Relaxed structures from a DFT study of an O vacancy near the interface of HfO2/SiO2 on Si0.75Ge0.25(001) strained to Si

They can include metastable forms and reference structures, such as a clean host or a free molecule. Learned potentials proposed many of the starting structures, and made any amorphous part.

A periodic cell (Ge22H4Hf33O129Si100, charge +2), relaxed in r2SCAN:
288
Lattice="10.8885 0 0 0 10.8885 0 1.0626 -0.3853 38.1647" pbc="T T T"
O 2.798 2.82 0.141
Si 4.022 3.897 0.199
O 8.269 8.192 0.172
Si 9.454 9.305 0.164
Si 1.557 1.789 0.315
Si 1.972 7.085 0.259
Si 4.031 9.443 0.27
Si 7.181 7.012 0.369
Si 7.478 1.837 0.459
Si 9.113 3.62 0.466
Si 0.215 8.175 1.498
Ge 2.789 0.102 1.569
Si 8.487 0.096 1.637
Si 5.65 2.813 1.609
Si 3.038 5.549 1.644
Ge 5.552 8.222 1.629
Ge 8.27 5.426 1.748
Ge 10.909 2.8 1.778
Si 4.252 1.433 2.937
Ge 1.51 4.267 2.988
Si 9.765 6.845 2.951
Si 1.464 9.572 2.976
Ge 6.974 9.668 2.956
Si 6.864 4.143 3.139
Si 4.284 6.864 3.112
Si 9.709 1.351 3.189
Si 5.563 0.097 4.398
Ge 2.883 2.793 4.387
Ge 8.353 8.215 4.372
Si 2.857 8.259 4.392
Si 0.204 0.012 4.491
Si 8.286 2.776 4.458
Si 5.597 5.529 4.529
Si 0.142 5.559 4.459
Si 1.524 1.433 5.824
Si 6.906 1.435 5.778
Si 4.199 4.173 5.803
Si 9.666 4.166 5.806
Si 1.5 6.918 5.77
Si 6.977 6.895 5.839
Si 4.219 9.618 5.788
Si 9.68 9.585 5.792
Si 2.898 0.112 7.209
Ge 8.288 0.07 7.176
Ge 5.536 2.784 7.202
Si 11.03 2.803 7.194
Ge 2.834 5.543 7.2
Si 8.339 5.548 7.216
Ge 11.002 8.217 7.219
Si 5.592 8.267 7.195
Si 9.659 1.448 8.553
Si 4.195 1.451 8.645
Si 1.46 4.181 8.586
Ge 6.925 4.195 8.58
Si 4.239 6.897 8.563
Si 9.642 6.885 8.649
Si 6.926 9.618 8.593
Ge 1.489 9.652 8.586
Si 5.613 0.11 9.989
Si 10.948 0.094 9.98
Ge 8.285 2.77 10.014
Si 2.828 2.869 9.98
Si 5.543 5.547 9.992
Si 11.014 5.521 10.005
Ge 2.883 8.246 10.004
Si 8.28 8.292 10.001
Si 1.407 1.503 11.243
Si 9.624 4.185 11.345
Si 6.891 6.93 11.307
Si 4.282 9.642 11.324
Si 4.204 4.201 11.402
Si 1.471 6.891 11.375
Si 9.595 9.667 11.43
Si 6.922 1.421 11.462
Ge 2.855 0.188 12.567
Ge 10.895 2.739 12.746
Ge 8.239 5.572 12.722
Si 11 8.278 12.727
Si 5.562 2.82 12.802
Si 2.869 5.611 12.771
Ge 5.597 8.274 12.806
Si 8.252 0.102 12.936
Si 1.515 9.709 13.925
Ge 1.471 4.165 13.997
Si 4.202 1.408 14.11
Si 9.646 6.931 14.096
Si 6.855 4.243 14.158
Si 4.136 7.008 14.222
Si 9.546 1.477 14.359
Ge 6.94 9.59 14.416
Si 2.585 2.579 15.324
Si 10.831 5.346 15.326
Si 0.433 0.284 15.406
Si 3.152 8.864 15.377
Si 5.721 5.837 15.518
Si 4.961 10.506 15.456
Si 8.44 3.267 15.604
Si 8.172 7.876 15.692
O 1.499 1.455 15.8
O 9.687 4.295 15.896
O 6.957 6.821 15.958
H 0.722 6.028 16.378
O 3.098 3.321 16.654
O 2.395 8.675 16.833
O 11.126 10.303 16.772
H 5.194 0.054 16.861
O 5.01 5.352 16.89
O 7.614 3.056 16.997
O 8.909 8.089 17.133
Si 1.256 9.444 17.734
O 0.954 3.926 18.088
Si 2.525 3.497 18.165
O 10.051 5.941 18.199
Si 4.527 5.825 18.41
Si 9.802 7.531 18.392
O 11.213 8.328 18.439
Si 7.755 3.161 18.629
O 3.406 4.698 18.811
O 2.047 10.403 18.753
O 2.787 2.095 18.903
O 9.327 3.473 18.882
Si 10.56 4.543 18.879
O 7.304 1.732 19.223
O 6.822 4.361 19.281
Si 2.163 0.837 19.713
O 8.993 7.747 19.784
O 0.642 1.292 20.047
O 6.737 10.1 20.092
Si 7.535 0.614 20.394
O 10.944 4.816 20.401
O 9.155 0.377 20.478
Si 6.626 4.839 20.866
O 3.022 0.517 21.023
Si 10.445 1.026 21.19
O 6.499 6.437 21.232
Hf 6.062 8.672 21.297
Si 9.245 7.93 21.379
O 5.328 4.038 21.453
O 7.973 4.388 21.618
O 10.372 8.938 21.735
O 7.125 1.194 21.827
O 3.311 5.656 21.77
Hf 9.949 4.425 22.029
O 4.242 8.11 21.973
O 10.153 2.396 22.072
O 9.452 6.518 22.189
O 1.624 7.651 22.213
O 7.847 8.397 22.155
O 2.927 3.051 22.292
Si 3.97 4.27 22.286
O 11.082 0.225 22.453
Si 3.072 7.09 22.46
O 5.549 10.11 22.662
Hf 3.22 0.968 22.956
Hf 0.775 9.165 23.236
O 11.455 4.814 23.314
Hf 7.652 6.434 23.338
O 2.68 9.867 23.389
Hf 6.649 0.719 23.681
O 4.991 1.851 23.712
O 1.662 1.753 23.879
O 3.944 4.5 23.95
O 6.556 4.862 23.95
O 5.949 7.43 24.041
Hf 10.515 1.454 24.117
O 8.996 4.735 24.098
O 3.397 7.107 24.135
O 8.49 1.834 24.157
Hf 4.539 9.047 24.177
Hf 1.952 3.758 24.346
O 11.527 7.75 24.759
Hf 10.492 5.963 24.89
O 8.726 7.283 24.858
O 10.743 10.509 24.862
O 6.232 10.018 25.039
Hf 7.6 3.485 25.129
Hf 5.123 5.815 25.101
O 3.735 0.306 25.175
O 11.075 3.011 25.395
O 1.441 5.406 25.649
O 6.65 1.555 25.682
Hf 4.617 2.11 25.863
O 2.798 2.947 26.056
O 5.672 3.918 26.06
Hf 2.231 7.245 26.125
O 3.778 8.7 26.095
O 6.726 6.209 26.459
O 3.832 5.947 26.624
O 8.654 9.676 26.604
O 9.831 5.93 26.749
Hf 8.336 7.496 26.875
Hf 10.57 10.335 26.916
Hf 6.875 10.554 26.888
O 1.503 0.705 26.99
O 8.055 3.674 27.031
O 1.337 9.042 26.979
Hf 3.07 10.395 26.987
O 9.967 1.374 27.146
Hf 0.99 2.644 27.297
O 4.744 0.797 27.482
O 6.556 8.736 27.702
Hf 6.553 4.831 28.006
O 10.026 7.884 28.133
O 2.013 6.845 28.198
O 7.313 1.042 28.331
O 10.429 3.842 28.341
Hf 8.922 2.413 28.5
O 2.283 3.723 28.464
O 4.951 3.582 28.575
Hf 3.428 5.404 28.614
O 8.063 6.101 28.668
Hf 9.992 5.792 28.877
O 5.271 6.309 28.986
O 2.824 9.644 28.97
O 10.669 10.269 29.001
Hf 0.888 8.444 29.091
Hf 5.638 1.793 29.334
O 0.962 1.802 29.489
O 7.34 3.388 29.529
Hf 5.808 8.252 29.52
O 5.439 10.413 29.8
O 3.767 1.441 30.041
O 11.104 6.886 30.248
Hf 2.395 2.907 30.338
O 9.314 1.814 30.411
O 2.945 5.06 30.513
O 7.421 8.151 30.51
Hf 3.624 10.291 30.63
Hf 10.934 0.428 30.712
O 9.566 4.609 30.875
O 4.435 8.403 31.026
O 0.985 9.307 31.008
O 5.888 2.442 31.381
Hf 7.961 3.185 31.511
O 1.98 0.812 31.747
O 1.089 3.643 31.791
Si 10.61 4.459 32.087
Si 7.745 8.356 32.076
O 3.534 3.332 32.211
O 7.105 4.867 32.215
Hf 11.196 7.82 32.249
O 9.92 0.031 32.42
O 2.421 7.169 32.401
O 9.205 7.795 32.353
O 7.494 9.901 32.467
Si 4.866 2.555 32.648
Hf 2.547 5.14 32.576
O 7.854 1.665 32.782
O 11.264 5.77 32.756
O 3.255 9.796 32.843
O 6.531 7.538 32.89
Si 8.447 0.198 33.058
Si 2.786 0.433 33.127
O 4.293 1.089 33.075
O 4.748 5.894 33.077
Hf 4.09 7.91 33.075
O 9.791 3.552 33.203
Si 6.398 5.886 33.211
O 5.458 3.294 33.989
O 11.229 8.678 34.062
O 1.955 0.745 34.452
O 2.449 5.156 34.561
O 7.201 5.794 34.641
O 8.291 0.032 34.696
Si 9.995 3.409 34.849
O 3.448 7.574 34.96
O 11.517 2.858 35.22
O 8.809 2.485 35.422
O 9.654 4.882 35.421
O 9.278 7.441 35.401
O 3.5 2.512 35.508
Si 5.123 2.772 35.501
Si 10.781 8.107 35.483
Si 1.965 1.935 35.553
Si 8.504 6.03 35.579
Si 2.459 6.42 35.556
Si 7.82 1.218 35.677
O 6.208 1.551 35.669
O 11.849 6.965 35.899
O 10.806 9.194 36.747
O 5.436 3.771 36.775
O 1.844 1.266 37.043
O 2.865 5.859 37.054
O 7.882 5.977 37.098
O 8.117 0.764 37.207
H 5.74 9.646 37.236
H 10.711 3.701 37.341
O 3.975 7.961 37.99

A periodic cell (Ge22H4Hf33O129Si100, charge +2), relaxed in r2SCAN:
288
Lattice="10.8885 0 0 0 10.8885 0 1.0626 -0.3853 38.1647" pbc="T T T"
O 2.834 2.758 0.074
O 8.303 8.127 0.13
Si 4.041 3.853 0.221
Si 9.47 9.26 0.207
Si 1.587 1.738 0.32
Si 1.993 7.047 0.294
Si 4.062 9.378 0.279
Si 7.203 6.967 0.403
Si 7.5 1.792 0.478
Si 9.138 3.564 0.481
Ge 2.819 0.048 1.54
Si 0.239 8.128 1.503
Si 8.507 0.044 1.636
Si 5.672 2.763 1.602
Si 3.065 5.496 1.641
Ge 5.581 8.168 1.628
Ge 8.301 5.379 1.736
Ge 0.06 2.744 1.761
Si 4.287 1.367 2.935
Ge 1.548 4.202 2.996
Si 9.802 6.781 2.965
Si 1.513 9.516 2.971
Ge 7.01 9.606 2.968
Si 6.908 4.082 3.131
Si 4.328 6.798 3.113
Si 9.757 1.288 3.177
Ge 8.395 8.154 4.348
Si 5.605 0.035 4.374
Ge 2.926 2.729 4.356
Si 8.336 2.71 4.431
Si 0.195 5.501 4.438
Si 2.904 8.195 4.372
Si 5.646 5.464 4.515
Si 0.251 10.838 4.472
Si 1.582 1.364 5.806
Si 6.964 1.364 5.757
Si 4.253 4.097 5.787
Si 9.725 4.094 5.783
Si 7.035 6.825 5.825
Si 1.557 6.85 5.76
Si 4.277 9.545 5.772
Si 9.732 9.513 5.777
Ge 8.348 0.001 7.136
Si 2.958 0.04 7.174
Si 0.202 2.731 7.161
Ge 5.599 2.71 7.157
Ge 2.901 5.477 7.16
Si 8.404 5.473 7.179
Ge 11.061 8.146 7.179
Si 5.65 8.191 7.166
Si 9.73 1.366 8.526
Si 1.538 4.104 8.548
Ge 6.992 4.117 8.545
Si 4.304 6.819 8.544
Si 4.277 1.366 8.607
Si 9.716 6.801 8.614
Si 6.999 9.537 8.56
Ge 1.559 9.569 8.554
Si 5.681 0.016 9.946
Si 11.028 0.01 9.926
Si 2.921 2.79 9.92
Si 5.617 5.467 9.943
Ge 8.356 2.694 9.951
Si 11.102 5.449 9.955
Ge 2.952 8.171 9.963
Si 8.353 8.201 9.951
Si 1.527 1.4 11.177
Si 9.719 4.096 11.279
Si 1.555 6.811 11.348
Si 6.964 6.843 11.275
Si 4.355 9.554 11.306
Si 7.002 1.332 11.398
Si 4.288 4.119 11.359
Si 9.689 9.559 11.373
Ge 2.944 0.102 12.533
Ge 11.036 2.664 12.619
Ge 8.36 5.5 12.63
Si 5.636 2.712 12.735
Si 2.962 5.528 12.731
Si 11.091 8.195 12.7
Si 8.329 -0.015 12.835
Ge 5.665 8.177 12.77
Si 1.629 9.607 13.922
Ge 1.561 4.08 13.954
Si 6.994 4.12 14.047
Si 4.288 1.327 14.092
Si 9.722 6.85 14.069
Si 9.73 1.323 14.167
Si 4.208 6.907 14.232
Ge 7.018 9.514 14.361
Si 2.664 2.498 15.269
Si 8.668 3.072 15.308
Si 10.901 5.248 15.259
Si 0.552 0.196 15.365
Si 5.896 5.732 15.354
Si 3.252 8.787 15.399
Si 5.056 10.421 15.427
Si 8.231 7.82 15.617
O 1.579 1.397 15.821
O 9.783 4.147 15.862
O 7.038 6.732 15.957
H 0.746 5.891 16.372
O 3.146 3.248 16.659
H 5.295 -0.033 16.837
O 7.941 2.501 16.756
O 5.293 5.075 16.804
O 11.195 10.281 16.786
O 2.492 8.673 16.889
O 8.921 8.072 17.096
Si 1.293 9.389 17.741
Si 2.536 3.354 18.14
O 1.06 3.996 18.172
O 9.998 5.907 18.21
Si 8.25 2.537 18.288
Si 5.028 4.848 18.309
Si 9.786 7.526 18.354
O 11.233 8.248 18.405
O 9.461 3.368 18.796
O 3.617 4.427 18.849
O 2.725 1.967 18.893
Si 10.619 4.582 18.888
O 1.982 10.303 18.891
O 7.261 1.747 19.212
O 6.226 5.008 19.305
O 8.966 7.79 19.746
Si 2.09 0.764 19.788
O 0.579 1.29 20.097
O 6.618 10.186 20.172
O 10.871 4.818 20.431
O 9.071 0.481 20.473
Si 7.448 0.653 20.496
Si 6.471 5.063 20.99
O 2.94 0.573 21.129
Si 10.363 1.1 21.24
O 7.905 4.429 21.268
Si 9.191 8.021 21.338
O 6.407 6.623 21.417
Hf 5.955 8.843 21.494
O 5.26 4.143 21.559
O 10.356 8.994 21.681
O 3.247 5.768 21.771
O 4.109 8.226 21.819
O 7.038 1.296 21.88
Hf 9.806 4.512 22.044
O 10.059 2.484 22.082
O 9.321 6.602 22.166
O 7.843 8.568 22.17
O 1.536 7.729 22.258
O 2.865 3.15 22.362
Si 3.88 4.393 22.354
Si 3.007 7.219 22.45
O 10.907 0.285 22.521
O 5.338 10.319 22.756
Hf 3.2 1.068 23.055
O 11.351 4.861 23.325
Hf 0.68 9.245 23.263
Hf 7.609 6.703 23.44
O 2.574 9.961 23.479
Hf 6.536 0.87 23.788
O 4.927 2.025 23.817
O 1.568 1.806 23.891
O 6.491 5.085 23.872
O 3.832 4.681 23.985
O 5.873 7.676 24.025
O 8.893 4.868 24.065
O 3.361 7.278 24.127
Hf 10.424 1.54 24.18
O 8.391 1.982 24.173
Hf 4.413 9.251 24.33
Hf 1.881 3.818 24.363
O 11.459 7.814 24.776
Hf 10.436 6.019 24.926
O 8.728 7.428 24.926
O 10.651 10.588 24.901
Hf 7.502 3.634 25.097
Hf 5.052 5.979 25.081
O 6.226 10.122 25.068
O 3.744 0.36 25.248
O 11.016 3.107 25.425
O 1.396 5.485 25.653
O 6.584 1.661 25.772
O 5.616 4.074 25.95
O 2.747 2.999 26.052
Hf 2.148 7.329 26.129
Hf 4.615 2.254 26.167
O 3.725 8.749 26.197
O 6.69 6.275 26.422
O 3.767 6.034 26.623
O 8.604 9.718 26.681
O 9.794 5.996 26.782
O 1.468 0.772 27.012
O 8.01 3.74 26.991
Hf 8.29 7.563 26.954
O 1.252 9.099 27.012
Hf 10.502 10.417 26.953
Hf 6.791 10.579 26.957
O 9.933 1.46 27.142
Hf 3.005 10.439 27.08
Hf 0.953 2.707 27.331
O 4.777 0.639 27.557
O 6.499 8.737 27.742
Hf 6.487 4.829 27.948
O 5.046 3.216 28.179
O 1.917 6.923 28.203
O 9.922 7.914 28.236
O 7.355 1.025 28.376
O 10.4 3.909 28.354
Hf 8.877 2.481 28.515
O 2.322 3.756 28.459
Hf 3.274 5.526 28.62
O 7.971 6.116 28.654
Hf 9.912 5.831 28.946
O 5.196 6.224 28.97
O 2.746 9.686 29.028
O 10.605 10.334 29.024
Hf 11.677 8.504 29.151
Hf 5.67 1.694 29.402
O 0.936 1.862 29.479
O 7.274 3.435 29.52
Hf 5.763 8.193 29.557
O 5.454 10.401 29.877
O 3.748 1.449 30.023
O 11.086 6.894 30.268
O 9.291 1.893 30.405
Hf 2.381 2.924 30.36
O 2.96 5.056 30.515
O 7.364 8.089 30.545
Hf 10.897 0.486 30.745
Hf 3.617 10.303 30.675
O 9.518 4.668 30.877
O 4.372 8.378 31.002
O 0.872 9.341 31.047
O 5.826 2.512 31.369
Hf 7.911 3.238 31.535
O 1.954 0.834 31.736
O 1.044 3.678 31.759
Si 10.564 4.482 32.093
Si 7.701 8.357 32.108
O 3.474 3.33 32.24
O 7.063 4.917 32.215
Hf 11.156 7.84 32.32
O 9.868 0.098 32.417
O 2.382 7.178 32.411
O 9.165 7.8 32.367
O 7.467 9.918 32.422
Hf 2.503 5.152 32.613
O 7.773 1.675 32.729
Si 4.826 2.574 32.668
O 11.225 5.78 32.776
O 3.215 9.804 32.818
O 6.48 7.569 32.935
O 4.275 1.076 33.014
Si 8.386 0.225 33.052
Si 2.756 0.447 33.129
O 4.711 5.908 33.088
Hf 4.045 7.91 33.127
O 9.741 3.552 33.177
Si 6.361 5.906 33.252
O 5.436 3.296 33.994
O 11.184 8.702 34.094
O 1.931 0.745 34.444
O 2.429 5.16 34.566
O 8.227 0.041 34.67
O 7.174 5.798 34.657
Si 9.966 3.399 34.849
O 3.401 7.568 34.965
O 11.494 2.847 35.176
O 8.769 2.473 35.375
O 9.631 4.88 35.387
O 9.246 7.437 35.389
O 3.476 2.517 35.459
Si 5.101 2.775 35.527
Si 10.742 8.11 35.526
Si 1.945 1.931 35.568
Si 8.483 6.024 35.611
Si 2.422 6.406 35.599
Si 7.787 1.211 35.697
O 6.177 1.54 35.656
O 11.804 6.94 35.867
O 5.432 3.77 36.776
O 10.808 9.182 36.772
O 1.847 1.249 37.033
O 2.833 5.838 37.066
O 7.878 5.944 37.114
O 8.125 0.75 37.198
H 5.78 9.568 37.24
H 10.698 3.613 37.325
O 4.01 7.896 37.965

A periodic cell (Ge22H4Hf33O129Si100, charge +2), relaxed in r2SCAN:
288
Lattice="10.8885 0 0 0 10.8885 0 1.0626 -0.3853 38.1647" pbc="T T T"
O 2.853 2.766 0.135
Si 4.058 3.865 0.208
O 8.326 8.134 0.184
Si 9.488 9.271 0.185
Si 1.598 1.752 0.313
Si 2.011 7.049 0.266
Si 4.09 9.39 0.266
Si 7.219 6.973 0.388
Si 7.514 1.799 0.46
Si 9.162 3.57 0.466
Ge 2.839 0.052 1.55
Si 0.263 8.137 1.499
Si 8.523 0.054 1.638
Si 5.695 2.774 1.609
Si 3.075 5.504 1.645
Ge 5.601 8.178 1.643
Ge 8.321 5.375 1.742
Ge 0.069 2.752 1.782
Si 4.309 1.372 2.923
Si 9.825 6.784 2.942
Ge 1.567 4.206 2.988
Si 1.529 9.517 2.969
Ge 7.032 9.612 2.962
Si 6.927 4.085 3.135
Si 4.341 6.802 3.109
Si 9.768 1.289 3.182
Si 5.62 0.037 4.389
Ge 2.944 2.727 4.374
Si 8.349 2.71 4.446
Si 0.201 5.495 4.45
Si 2.918 8.196 4.382
Ge 8.417 8.15 4.361
Si 5.659 5.464 4.52
Si 0.267 10.836 4.478
Si 1.596 1.357 5.808
Si 6.98 1.359 5.762
Si 4.274 4.094 5.787
Si 9.738 4.087 5.79
Si 1.574 6.841 5.756
Si 7.05 6.82 5.824
Si 4.292 9.541 5.774
Si 9.754 9.508 5.777
Si 2.971 0.03 7.188
Ge 8.362 -0.011 7.156
Si 0.217 2.722 7.174
Ge 5.613 2.701 7.18
Ge 2.915 5.465 7.18
Si 8.414 5.464 7.193
Ge 11.076 8.135 7.197
Si 5.667 8.185 7.177
Si 9.745 1.355 8.531
Si 4.326 6.809 8.548
Si 4.29 1.35 8.617
Si 1.556 4.086 8.556
Ge 7.005 4.108 8.553
Si 9.729 6.787 8.62
Si 7.013 9.521 8.569
Ge 1.578 9.554 8.558
Si 11.038 -0.013 9.946
Si 2.936 2.773 9.94
Si 5.693 -0.004 9.966
Ge 8.362 2.677 9.977
Si 11.119 5.431 9.966
Si 5.633 5.454 9.973
Ge 2.97 8.157 9.986
Si 8.365 8.182 9.968
Si 1.542 1.374 11.178
Si 9.73 4.086 11.278
Si 6.985 6.828 11.293
Si 4.381 9.523 11.326
Si 7.008 1.309 11.413
Si 4.303 4.096 11.377
Si 1.576 6.787 11.352
Si 9.698 9.534 11.386
Ge 2.96 0.082 12.564
Ge 11.022 2.618 12.625
Ge 8.377 5.478 12.671
Si 11.107 8.162 12.71
Si 5.66 2.702 12.763
Si 2.981 5.511 12.752
Ge 5.677 8.137 12.822
Si 8.336 -0.043 12.852
Ge 1.544 4.056 13.902
Si 1.65 9.562 13.915
Si 4.296 1.32 14.111
Si 7.031 4.094 14.061
Si 9.755 6.827 14.093
Si 9.726 1.294 14.175
Si 4.242 6.844 14.281
Ge 7.03 9.495 14.383
Si 2.63 2.5 15.268
Si 10.919 5.192 15.284
Si 0.548 0.142 15.363
Si 8.642 2.999 15.395
Si 3.26 8.739 15.416
Si 5.06 10.406 15.448
Si 5.918 5.638 15.465
O 1.572 1.352 15.74
Si 8.261 7.799 15.663
O 9.802 4.09 15.819
O 7.073 6.712 15.883
H 0.819 5.801 16.37
O 3.039 3.324 16.585
O 7.88 2.431 16.712
O 11.209 10.215 16.756
H 5.317 -0.053 16.85
O 5.411 4.995 16.85
O 2.483 8.626 16.87
O 8.921 8.04 17.131
Si 1.283 9.328 17.752
O 10.063 5.871 18.141
Si 2.66 3.333 18.169
Si 7.672 2.923 18.275
O 1.132 3.963 18.302
Si 5.593 4.336 18.331
Si 9.796 7.449 18.391
O 11.226 8.202 18.403
O 2.678 1.818 18.696
O 9.198 3.479 18.659
O 4.026 4.008 18.786
Si 10.522 4.462 18.843
O 1.963 10.218 18.902
O 7.263 1.645 19.169
O 6.101 5.434 19.416
Si 2.07 0.735 19.721
O 8.989 7.696 19.788
O 0.577 1.277 20.066
O 6.639 10.127 20.135
Si 7.476 0.621 20.412
O 10.731 4.748 20.398
O 9.089 0.37 20.494
Si 6.418 5.182 20.992
O 2.947 0.58 21.054
Si 10.357 1.061 21.202
O 7.848 4.524 21.31
Si 9.202 7.998 21.381
Hf 5.997 8.838 21.475
O 5.289 4.172 21.603
O 6.388 6.681 21.624
O 10.384 8.967 21.671
O 7.074 1.236 21.836
O 3.257 5.768 21.813
Hf 9.737 4.479 22.029
O 4.149 8.246 22.025
O 10.032 2.443 22.058
O 7.864 8.593 22.197
O 2.864 3.15 22.333
O 9.336 6.604 22.251
O 1.551 7.709 22.29
Si 3.893 4.38 22.359
O 10.955 0.276 22.49
Si 3.015 7.198 22.517
O 5.381 10.303 22.742
Hf 3.162 1.047 22.974
O 11.311 4.842 23.315
Hf 0.682 9.24 23.259
O 2.565 9.967 23.442
Hf 7.583 6.657 23.486
Hf 6.578 0.861 23.723
O 4.911 1.983 23.767
O 1.574 1.816 23.87
O 3.837 4.622 24.012
O 6.475 5.032 23.973
Hf 10.424 1.539 24.121
O 8.869 4.873 24.114
O 8.404 1.995 24.172
O 3.344 7.224 24.193
O 5.879 7.633 24.177
Hf 1.848 3.832 24.337
Hf 4.428 9.204 24.282
O 11.461 7.836 24.8
Hf 10.431 6.045 24.9
O 8.723 7.459 24.947
O 10.638 10.602 24.892
Hf 5.041 5.942 25.138
O 6.209 10.151 25.06
O 3.707 0.351 25.206
Hf 7.503 3.621 25.169
O 11 3.082 25.413
O 1.378 5.487 25.637
O 6.585 1.676 25.725
Hf 4.548 2.213 25.899
O 2.715 3.012 26.055
O 5.588 4.026 26.079
Hf 2.152 7.325 26.159
O 3.713 8.78 26.182
O 6.694 6.279 26.481
O 3.759 6.036 26.662
O 8.597 9.771 26.681
O 9.784 6 26.772
Hf 6.811 -0.249 26.925
Hf 8.291 7.591 26.944
Hf 10.515 10.424 26.941
O 1.448 0.781 27.008
O 1.272 9.12 27.021
O 7.992 3.76 27.065
Hf 3.012 10.479 27.054
O 9.918 1.458 27.184
Hf 0.929 2.719 27.307
O 4.687 0.878 27.513
O 6.496 8.806 27.72
Hf 6.501 4.915 28.043
O 1.933 6.903 28.225
O 9.965 7.944 28.185
O 7.264 1.124 28.359
O 10.383 3.912 28.364
Hf 8.868 2.494 28.529
O 2.236 3.787 28.475
O 4.9 3.646 28.589
Hf 3.364 5.474 28.637
O 8.014 6.168 28.708
Hf 9.946 5.855 28.904
O 5.213 6.377 29.006
O 2.763 9.714 29.014
O 10.615 10.335 29.03
Hf 0.827 8.512 29.127
Hf 5.593 1.872 29.355
O 0.918 1.865 29.511
Hf 5.764 8.314 29.544
O 7.288 3.464 29.561
O 5.398 10.464 29.812
O 3.727 1.497 30.063
Hf 2.355 2.962 30.349
O 11.059 6.938 30.279
O 9.267 1.877 30.433
O 2.903 5.111 30.534
O 7.378 8.192 30.53
Hf 10.893 0.488 30.735
Hf 3.595 10.348 30.665
O 9.526 4.658 30.903
O 4.395 8.455 31.049
O 0.924 9.359 31.041
O 5.851 2.489 31.399
Hf 7.922 3.234 31.54
O 1.944 0.852 31.766
O 1.054 3.687 31.807
Si 10.573 4.498 32.111
Si 7.703 8.404 32.096
O 3.499 3.377 32.228
O 7.072 4.919 32.236
Hf 11.155 7.861 32.275
O 9.878 0.084 32.435
O 2.384 7.209 32.422
O 9.164 7.848 32.381
O 7.448 9.953 32.466
Hf 2.507 5.181 32.594
Si 4.828 2.595 32.664
O 7.808 1.71 32.809
O 11.225 5.809 32.783
O 6.494 7.587 32.918
O 3.217 9.834 32.864
Si 8.404 0.241 33.067
Si 2.749 0.469 33.144
O 4.257 1.124 33.075
O 4.718 5.936 33.099
Hf 4.052 7.947 33.1
O 9.764 3.576 33.222
Si 6.366 5.934 33.236
O 5.436 3.319 34.004
O 11.21 8.702 34.091
O 1.926 0.773 34.472
O 2.424 5.17 34.574
O 8.263 0.048 34.7
O 7.178 5.832 34.661
Si 9.978 3.424 34.867
O 3.417 7.593 34.983
O 11.503 2.88 35.237
O 8.799 2.494 35.444
O 9.635 4.897 35.436
O 9.262 7.456 35.424
O 3.487 2.536 35.52
Si 5.112 2.789 35.514
Si 10.767 8.116 35.506
Si 1.953 1.959 35.573
Si 8.487 6.046 35.596
Si 2.438 6.428 35.575
Si 7.806 1.227 35.691
O 6.194 1.564 35.681
O 11.828 6.966 35.919
O 5.444 3.781 36.787
O 10.811 9.199 36.771
O 1.852 1.27 37.054
O 2.857 5.842 37.058
O 7.874 5.97 37.116
O 8.115 0.747 37.21
H 5.806 9.581 37.231
H 10.76 3.653 37.343
O 4.042 7.9 37.989
